Relaxed structures from a DFT study of the Si vacancy on Si-terminated MnP-type IrSi(011)

They can include metastable forms and reference structures, such as a clean host or a free molecule. Learned potentials proposed many of the starting structures, and made any amorphous part.

A slab (Ir48Si55), relaxed in r2SCAN with the first 40 atoms held:
103
Lattice="11.0834 -7.0635 0 11.0834 7.0635 0 0 0 24" pbc="T T F"
Si 12.848 -5.222 6.5
Si 6.547 -1.69 6.5
Si 12.089 -1.69 6.5
Si 17.631 -1.69 6.5
Si 7.307 1.842 6.5
Si 12.848 1.842 6.5
Si 18.39 1.842 6.5
Si 12.089 5.373 6.5
Si 9.318 -3.769 7.579
Si 14.86 -3.769 7.579
Si 4.536 -0.238 7.579
Si 10.078 -0.238 7.579
Si 15.619 -0.238 7.579
Si 21.161 -0.238 7.579
Si 9.318 3.294 7.579
Si 14.86 3.294 7.579
Ir 11.091 -5.263 8.354
Ir 2.763 -1.732 8.354
Ir 8.305 -1.732 8.354
Ir 13.847 -1.732 8.354
Ir 19.388 -1.732 8.354
Ir 5.549 1.8 8.354
Ir 11.091 1.8 8.354
Ir 16.633 1.8 8.354
Ir 5.534 -2.229 8.613
Ir 11.076 -2.229 8.613
Ir 16.617 -2.229 8.613
Ir 2.779 1.302 8.613
Ir 8.32 1.302 8.613
Ir 13.862 1.302 8.613
Ir 19.404 1.302 8.613
Ir 11.076 4.834 8.613
Si 7.307 -3.723 9.388
Si 12.848 -3.723 9.388
Si 1.006 -0.192 9.388
Si 6.547 -0.192 9.388
Si 12.089 -0.192 9.388
Si 17.631 -0.192 9.388
Si 7.307 3.34 9.388
Si 12.848 3.34 9.388
Si 10.07 -5.783 10.529
Si 9.32 -2.256 10.525
Si 3.778 -2.243 10.517
Si 14.862 -2.244 10.529
Si 4.519 1.269 10.524
Si 10.053 1.269 10.515
Si 15.611 1.266 10.516
Si 9.32 4.817 10.525
Ir 5.524 3.295 11.25
Ir 11.071 3.296 11.238
Ir 16.616 3.299 11.229
Ir 11.075 -3.773 11.275
Ir 2.775 -0.238 11.3
Ir 8.311 -0.232 11.278
Ir 13.863 -0.219 11.322
Ir 19.405 -0.223 11.272
Ir 13.843 -4.261 11.439
Ir 13.854 2.831 11.444
Ir 8.305 -4.234 11.483
Ir 5.542 -0.717 11.479
Ir 11.079 -0.739 11.477
Ir 16.623 -0.718 11.471
Ir 8.302 2.832 11.483
Ir 11.092 6.34 11.477
Si 12.102 1.319 12.208
Si 12.085 -5.749 12.307
Si 7.274 -2.218 12.308
Si 12.893 -2.22 12.347
Si 18.353 -2.211 12.301
Si 6.55 1.323 12.293
Si 17.642 1.323 12.267
Si 12.83 4.826 12.328
Si 15.541 -4.117 13.427
Si 10.047 2.887 13.436
Si 15.571 2.955 13.413
Si 10.017 -4.149 13.452
Si 3.822 -0.611 13.47
Si 9.396 -0.627 13.458
Si 20.47 -0.618 13.457
Si 14.802 -0.646 13.594
Ir 11.162 -2.201 14.005
Ir 13.811 1.459 13.956
Ir 2.675 1.437 14.12
Ir 8.228 1.431 14.11
Ir 19.324 1.434 14.121
Ir 5.589 -2.081 14.179
Ir 16.68 -2.074 14.173
Ir 11.105 0.935 14.225
Ir 11.154 4.937 14.163
Ir 5.488 0.928 14.346
Ir 16.569 0.913 14.292
Ir 8.347 4.427 14.336
Ir 11.043 -6.139 14.385
Ir 13.925 -2.684 14.398
Ir 8.326 -2.62 14.362
Ir 13.883 4.445 14.414
Si 6.527 -4.136 14.907
Si 1.744 -0.585 14.921
Si 7.304 -0.578 14.904
Si 18.401 -0.589 14.903
Si 6.531 2.952 14.907
Si 12.084 -4.093 15.017
Si 12.137 2.882 14.962

A slab (Ir48Si55), relaxed in r2SCAN with the first 40 atoms held:
103
Lattice="11.0834 -7.0635 0 11.0834 7.0635 0 0 0 24" pbc="T T F"
Si 12.848 -5.222 6.5
Si 6.547 -1.69 6.5
Si 12.089 -1.69 6.5
Si 17.631 -1.69 6.5
Si 7.307 1.842 6.5
Si 12.848 1.842 6.5
Si 18.39 1.842 6.5
Si 12.089 5.373 6.5
Si 9.318 -3.769 7.579
Si 14.86 -3.769 7.579
Si 4.536 -0.238 7.579
Si 10.078 -0.238 7.579
Si 15.619 -0.238 7.579
Si 21.161 -0.238 7.579
Si 9.318 3.294 7.579
Si 14.86 3.294 7.579
Ir 11.091 -5.263 8.354
Ir 2.763 -1.732 8.354
Ir 8.305 -1.732 8.354
Ir 13.847 -1.732 8.354
Ir 19.388 -1.732 8.354
Ir 5.549 1.8 8.354
Ir 11.091 1.8 8.354
Ir 16.633 1.8 8.354
Ir 5.534 -2.229 8.613
Ir 11.076 -2.229 8.613
Ir 16.617 -2.229 8.613
Ir 2.779 1.302 8.613
Ir 8.32 1.302 8.613
Ir 13.862 1.302 8.613
Ir 19.404 1.302 8.613
Ir 11.076 4.834 8.613
Si 7.307 -3.723 9.388
Si 12.848 -3.723 9.388
Si 1.006 -0.192 9.388
Si 6.547 -0.192 9.388
Si 12.089 -0.192 9.388
Si 17.631 -0.192 9.388
Si 7.307 3.34 9.388
Si 12.848 3.34 9.388
Si 10.075 -5.772 10.529
Si 9.326 -2.263 10.516
Si 14.884 -2.26 10.515
Si 3.784 -2.248 10.529
Si 4.535 1.279 10.525
Si 10.076 1.292 10.517
Si 15.618 1.289 10.525
Si 9.335 4.804 10.524
Ir 8.322 -0.229 11.229
Ir 13.866 -0.232 11.239
Ir 11.075 -3.747 11.322
Ir 2.779 -0.238 11.275
Ir 19.413 -0.233 11.251
Ir 5.542 3.304 11.279
Ir 11.079 3.297 11.302
Ir 16.615 3.312 11.273
Ir 11.083 -0.698 11.445
Ir 11.095 6.338 11.44
Ir 13.858 -4.268 11.478
Ir 8.314 -4.245 11.473
Ir 5.55 -0.699 11.484
Ir 16.635 -0.696 11.484
Ir 8.312 2.819 11.48
Ir 13.845 2.812 11.479
Si 12.836 -2.209 12.21
Si 12.044 -5.748 12.347
Si 7.296 -2.204 12.267
Si 18.388 -2.205 12.294
Si 6.58 1.318 12.309
Si 12.107 1.298 12.329
Si 17.667 1.325 12.302
Si 12.852 4.85 12.308
Si 9.366 -0.572 13.414
Si 14.89 -0.639 13.438
Si 20.479 -0.581 13.427
Si 15.54 -4.153 13.459
Si 3.836 -0.613 13.453
Si 10.031 2.926 13.471
Si 15.551 2.918 13.458
Si 10.136 -4.172 13.593
Ir 11.126 -2.067 13.958
Ir 2.691 1.336 14.007
Ir 5.613 -2.093 14.121
Ir 16.709 -2.095 14.111
Ir 11.179 4.974 14.12
Ir 13.832 -2.591 14.228
Ir 13.783 1.411 14.164
Ir 8.265 1.456 14.181
Ir 19.341 1.463 14.173
Ir 8.368 -2.614 14.292
Ir 16.591 0.9 14.337
Ir 8.366 4.465 14.347
Ir 11.012 -6.211 14.398
Ir 5.528 0.917 14.362
Ir 11.054 0.919 14.416
Ir 13.894 4.461 14.386
Si 6.537 -4.115 14.904
Si 7.326 -0.599 14.909
Si 18.407 -0.574 14.909
Si 6.548 2.959 14.905
Si 12.11 2.952 14.922
Si 1.769 -0.556 15.018
Si 12.8 -0.644 14.964

A slab (Ir48Si55), relaxed in r2SCAN with the first 40 atoms held:
103
Lattice="11.0834 -7.0635 0 11.0834 7.0635 0 0 0 24" pbc="T T F"
Si 12.848 -5.222 6.5
Si 6.547 -1.69 6.5
Si 12.089 -1.69 6.5
Si 17.631 -1.69 6.5
Si 7.307 1.842 6.5
Si 12.848 1.842 6.5
Si 18.39 1.842 6.5
Si 12.089 5.373 6.5
Si 9.318 -3.769 7.579
Si 14.86 -3.769 7.579
Si 4.536 -0.238 7.579
Si 10.078 -0.238 7.579
Si 15.619 -0.238 7.579
Si 21.161 -0.238 7.579
Si 9.318 3.294 7.579
Si 14.86 3.294 7.579
Ir 11.091 -5.263 8.354
Ir 2.763 -1.732 8.354
Ir 8.305 -1.732 8.354
Ir 13.847 -1.732 8.354
Ir 19.388 -1.732 8.354
Ir 5.549 1.8 8.354
Ir 11.091 1.8 8.354
Ir 16.633 1.8 8.354
Ir 5.534 -2.229 8.613
Ir 11.076 -2.229 8.613
Ir 16.617 -2.229 8.613
Ir 2.779 1.302 8.613
Ir 8.32 1.302 8.613
Ir 13.862 1.302 8.613
Ir 19.404 1.302 8.613
Ir 11.076 4.834 8.613
Si 7.307 -3.723 9.388
Si 12.848 -3.723 9.388
Si 1.006 -0.192 9.388
Si 6.547 -0.192 9.388
Si 12.089 -0.192 9.388
Si 17.631 -0.192 9.388
Si 7.307 3.34 9.388
Si 12.848 3.34 9.388
Si 10.076 -5.768 10.531
Si 3.79 -2.255 10.528
Si 9.333 -2.255 10.526
Si 14.896 -2.282 10.535
Si 10.087 1.266 10.526
Si 15.617 1.291 10.512
Si 9.351 4.812 10.516
Si 4.554 1.301 10.568
Ir 13.868 -0.251 11.19
Ir 5.611 3.345 11.241
Ir 11.078 -3.751 11.305
Ir 2.786 -0.232 11.265
Ir 8.328 -0.238 11.257
Ir 19.412 -0.23 11.256
Ir 11.1 3.294 11.253
Ir 16.613 3.3 11.287
Ir 13.883 -4.273 11.4
Ir 8.3 -4.245 11.482
Ir 5.559 -0.714 11.474
Ir 11.108 -0.708 11.476
Ir 16.625 -0.7 11.452
Ir 8.354 2.809 11.466
Ir 13.855 2.802 11.476
Ir 11.096 6.358 11.474
Si 18.386 -2.216 12.24
Si 12.118 -5.741 12.304
Si 7.305 -2.21 12.304
Si 12.904 -2.243 12.285
Si 6.559 1.35 12.291
Si 12.129 1.308 12.316
Si 17.644 1.317 12.321
Si 12.829 4.841 12.31
Si 3.837 -0.611 13.412
Si 9.365 -0.571 13.448
Si 14.886 -0.51 13.361
Si 10.041 2.951 13.445
Si 10.004 -4.124 13.482
Si 20.428 -0.592 13.46
Si 15.542 2.949 13.468
Ir 16.666 -2.017 13.988
Ir 5.596 -2.09 14.134
Ir 11.178 -2.08 14.07
Ir 2.732 1.43 14.094
Ir 8.235 1.484 14.13
Ir 13.784 1.475 14.223
Ir 19.308 1.453 14.179
Ir 11.13 5.006 14.165
Ir 5.48 0.902 14.299
Ir 8.292 4.432 14.315
Ir 11.036 -6.123 14.361
Ir 8.338 -2.579 14.373
Ir 13.987 -2.527 14.36
Ir 11.055 0.926 14.367
Ir 16.568 0.942 14.383
Ir 13.873 4.499 14.389
Si 6.354 2.979 14.663
Si 12.172 -4.083 14.841
Si 6.537 -4.09 14.935
Si 12.857 -0.597 14.917
Si 18.344 -0.61 14.913
Si 1.756 -0.517 14.895
Si 7.274 -0.523 14.904
Si 12.064 2.982 14.941
